Relaxed crystal structures

KY2MnO5 (Immm), relaxed in r2SCAN+U:
{"group": "Immm", "cell": {"a": 3.678, "b": 5.832, "c": 11.293}, "sites": [["K", "2a", 0, 0, 0], ["Y", "4j", 0.5, 0, 0.287], ["Mn", "2c", 0.5, 0.5, 0], ["O", "2d", 0.5, 0, 0.5], ["O", "8l", 0, 0.2276, 0.351]]}

K3MnO4 (I-42m), relaxed in r2SCAN+U:
{"group": "I-42m", "cell": {"a": 6.495, "c": 6.925}, "sites": [["Mn", "2a", 0, 0, 0], ["K", "2b", 0, 0, 0.5], ["K", "4d", 0, 0.5, 0.25], ["O", "8i", 0.1516, 0.1516, 0.1401]]}

CsMnO4 (F-43m), relaxed in r2SCAN+U:
{"group": "F-43m", "cell": {"a": 7.921}, "sites": [["Mn", "4a", 0, 0, 0], ["Cs", "4b", 0.5, 0.5, 0.5], ["O", "16e", 0.1163, 0.1163, 0.1163]]}

Sr2MnFeO6 (Fm-3m), relaxed in r2SCAN+U:
{"group": "Fm-3m", "cell": {"a": 7.695}, "sites": [["Sr", "8c", 0.25, 0.25, 0.25], ["Mn", "4a", 0, 0, 0], ["Fe", "4b", 0.5, 0.5, 0.5], ["O", "24e", 0.2482, 0, 0]]}

Sr2MnFeO6 (P4/mmm), relaxed in r2SCAN+U:
{"group": "P4/mmm", "cell": {"a": 3.823, "c": 7.704}, "sites": [["Sr", "2h", 0.5, 0.5, 0.248], ["Mn", "1a", 0, 0, 0], ["Fe", "1b", 0, 0, 0.5], ["O", "2f", 0, 0.5, 0], ["O", "2e", 0, 0.5, 0.5], ["O", "2g", 0, 0, 0.248]]}

Ba2MnFeO6 (Fm-3m), relaxed in r2SCAN+U:
{"group": "Fm-3m", "cell": {"a": 7.929}, "sites": [["Ba", "8c", 0.25, 0.25, 0.25], ["Mn", "4a", 0, 0, 0], ["Fe", "4b", 0.5, 0.5, 0.5], ["O", "24e", 0.2464, 0, 0]]}

Sr2MnFeO6 (Fm-3m), relaxed in r2SCAN:
{"group": "Fm-3m", "cell": {"a": 7.644}, "sites": [["Sr", "8c", 0.25, 0.25, 0.25], ["Mn", "4a", 0, 0, 0], ["Fe", "4b", 0.5, 0.5, 0.5], ["O", "24e", 0.2503, 0, 0]]}

Sr2MnFeO6 (P4/mmm), relaxed in r2SCAN+U:
{"group": "P4/mmm", "cell": {"a": 5.45, "c": 3.817}, "sites": [["Sr", "2e", 0, 0.5, 0.5], ["Mn", "1a", 0, 0, 0], ["Fe", "1c", 0.5, 0.5, 0], ["O", "1b", 0, 0, 0.5], ["O", "1d", 0.5, 0.5, 0.5], ["O", "4j", 0.2478, 0.2478, 0]]}

Sr2MnFeO6 (P-6m2), relaxed in r2SCAN+U:
{"group": "P-6m2", "cell": {"a": 5.471, "c": 9.202}, "sites": [["Sr", "1e", "2/3", "1/3", 0], ["Sr", "1d", "1/3", "2/3", 0.5], ["Sr", "2g", 0, 0, 0.2425], ["Mn", "2h", "1/3", "2/3", 0.1361], ["Fe", "2i", "2/3", "1/3", 0.3605], ["O", "3j", 0.18, 0.82, 0], ["O", "3k", 0.8241, 0.1759, 0.5], ["O", "6n", 0.4989, 0.5011, 0.2481]]}

Sr2MnFeO6 (R3m), relaxed in r2SCAN+U:
{"group": "R3m", "cell": {"a": 5.473, "c": 27.446}, "sites": [["Sr", "3a", 0, 0, 0.126], ["Sr", "3a", 0, 0, 0.875], ["Sr", "3a", 0, 0, 0.2915], ["Sr", "3a", 0, 0, 0.7154], ["Fe", "3a", 0, 0, 0.0036], ["Fe", "3a", 0, 0, 0.5928], ["Mn", "3a", 0, 0, 0.5023], ["Mn", "3a", 0, 0, 0.413], ["O", "9b", 0.1546, 0.8454, 0.4596], ["O", "9b", 0.8465, 0.1535, 0.5466], ["O", "9b", 0.835, 0.165, 0.3766], ["O", "9b", 0.1632, 0.8368, 0.6276]]}
